Relaxed crystal structures

MgRh2O4 (Fd-3m), relaxed in PBE:
{"group": "Fd-3m", "origin": 2, "cell": {"a": 8.624}, "sites": [["Mg", "8a", 0.125, 0.125, 0.125], ["Rh", "16d", 0.5, 0.5, 0.5], ["O", "32e", 0.2605, 0.2605, 0.2605]]}

MgIn2O4 (Fd-3m), relaxed in PBE:
{"group": "Fd-3m", "origin": 2, "cell": {"a": 9.05}, "sites": [["Mg", "8a", 0.125, 0.125, 0.125], ["In", "16d", 0.5, 0.5, 0.5], ["O", "32e", 0.256, 0.256, 0.256]]}

MgCrO4 (F-43m), relaxed in PBE:
{"group": "F-43m", "cell": {"a": 8.319}, "sites": [["Mg", "4a", 0, 0, 0], ["Cr", "4c", 0.25, 0.25, 0.25], ["O", "16e", 0.1357, 0.1357, 0.1357]]}

MgMoO4 (P6422), relaxed in PBE:
{"group": "P6_422", "cell": {"a": 5.895, "c": 12.997}, "sites": [["Mg", "3c", 0.5, 0, 0], ["Mo", "3d", 0.5, 0, 0.5], ["O", "12k", 0.4281, 0.2268, 0.0879]]}

Mg2MoO4Br2 (Amm2), relaxed in PBE:
{"group": "Amm2", "cell": {"a": 12.835, "b": 15.151, "c": 6.115}, "sites": [["Mo", "4c", 0.2045, 0, 0], ["Mg", "4d", 0, 0.1637, 0.9277], ["Mg", "4c", 0.369, 0, 0.5001], ["Br", "4d", 0, 0.1723, 0.5057], ["Br", "4e", 0.5, 0.1261, 0.4946], ["O", "8f", 0.124, 0.0951, -0.0068], ["O", "4c", 0.2798, 0, 0.2425], ["O", "4c", 0.2866, 0, 0.7676]]}

Mg2MoO4Cl2 (Amm2), relaxed in PBE:
{"group": "Amm2", "cell": {"a": 12.715, "b": 14.902, "c": 6.088}, "sites": [["Mo", "4c", 0.2054, 0, 0], ["Mg", "4d", 0, 0.1667, 0.9197], ["Mg", "4c", 0.3727, 0, 0.5], ["Cl", "4d", 0, 0.1806, 0.5269], ["Cl", "4e", 0.5, 0.1174, 0.4948], ["O", "8f", 0.1243, 0.0967, 0.9925], ["O", "4c", 0.2813, 0, 0.2438], ["O", "4c", 0.2889, 0, 0.7675]]}

Mg2CrO4Br2 (Amm2), relaxed in PBE:
{"group": "Amm2", "cell": {"a": 12.582, "b": 14.88, "c": 5.904}, "sites": [["Cr", "4c", 0.2037, 0, 0], ["Mg", "4d", 0, 0.1604, 0.9375], ["Mg", "4c", 0.367, 0, 0.4999], ["Br", "4d", 0, 0.171, 0.4977], ["Br", "4e", 0.5, 0.1283, 0.4963], ["O", "8f", 0.1279, 0.0905, 0.9957], ["O", "4c", 0.2762, 0, 0.2321], ["O", "4c", 0.2812, 0, 0.7753]]}
